Relaxed crystal structures

RbCuS (Cmcm), relaxed in r2SCAN+rVV10:
{"group": "Cmcm", "cell": {"a": 6.65, "b": 8.131, "c": 5.942}, "sites": [["Rb", "4c", 0, 0.6258, 0.25], ["Cu", "4a", 0, 0, 0], ["S", "4c", 0, 0.1888, 0.25]]}

RbCuS (Cmcm), relaxed in r2SCAN+rVV10:
{"group": "Cmcm", "cell": {"a": 6.592, "b": 10.89, "c": 5.342}, "sites": [["Rb", "4c", 0, 0.6761, 0.25], ["Cu", "4a", 0, 0, 0], ["S", "4c", 0, 0.1527, 0.25]]}

RbCN (Pmmn), relaxed in r2SCAN+rVV10:
{"group": "Pmmn", "origin": 2, "cell": {"a": 4.415, "b": 6.329, "c": 5.469}, "sites": [["Rb", "2b", 0.25, 0.75, 0.2239], ["C", "2a", 0.25, 0.25, 0.3584], ["N", "2a", 0.25, 0.25, 0.1445]]}

RbCN (Pmmn), relaxed in r2SCAN:
{"group": "Pmmn", "origin": 2, "cell": {"a": 4.481, "b": 6.417, "c": 5.492}, "sites": [["Rb", "2b", 0.25, 0.75, 0.2267], ["C", "2a", 0.25, 0.25, 0.3545], ["N", "2a", 0.25, 0.25, 0.1415]]}

RbHSe (P21/m), relaxed in r2SCAN+rVV10:
{"group": "P2_1/m", "cell": {"a": 7.054, "b": 5.373, "c": 4.576, "beta": 102.91}, "sites": [["Rb", "2e", 0.7556, 0.25, 0.2477], ["Se", "2e", 0.2524, 0.25, 0.248], ["H", "2e", 0.3923, 0.25, 0.5395]]}

RbHSe (R3m), relaxed in r2SCAN+rVV10:
{"group": "R3m", "cell": {"a": 5.354, "c": 10.206}, "sites": [["Rb", "3a", 0, 0, 0.502], ["Se", "3a", 0, 0, 0.0014], ["H", "3a", 0, 0, 0.1456]]}

RbHS (R3m), relaxed in r2SCAN:
{"group": "R3m", "cell": {"a": 5.209, "c": 10.184}, "sites": [["Rb", "3a", 0, 0, 0.502], ["S", "3a", 0, 0, -0.0003], ["H", "3a", 0, 0, 0.1318]]}

RbCuTe (Cmcm), relaxed in r2SCAN+rVV10:
{"group": "Cmcm", "cell": {"a": 5.441, "b": 15.797, "c": 5.12}, "sites": [["Rb", "4c", 0, 0.3634, 0.25], ["Cu", "4a", 0, 0, 0], ["Te", "4c", 0, 0.1318, 0.25]]}

RbHTe (R3m), relaxed in r2SCAN+rVV10:
{"group": "R3m", "cell": {"a": 5.674, "c": 10.813}, "sites": [["Rb", "3a", 0, 0, 0.5], ["Te", "3a", 0, 0, 0.0005], ["H", "3a", 0, 0, 0.1548]]}

RbCuSe (I41/amd), relaxed in r2SCAN+rVV10:
{"group": "I4_1/amd", "origin": 2, "cell": {"a": 5.035, "c": 29.962}, "sites": [["Rb", "8e", 0, 0.25, 0.1773], ["Cu", "8c", 0, 0, 0], ["Se", "8e", 0, 0.25, 0.0629]]}

RbCuSe (P4/nmm), relaxed in r2SCAN+rVV10:
{"group": "P4/nmm", "origin": 2, "cell": {"a": 4.34, "c": 7.671}, "sites": [["Rb", "2c", 0.25, 0.25, 0.3416], ["Cu", "2a", 0.75, 0.25, 0], ["Se", "2c", 0.25, 0.25, 0.8256]]}
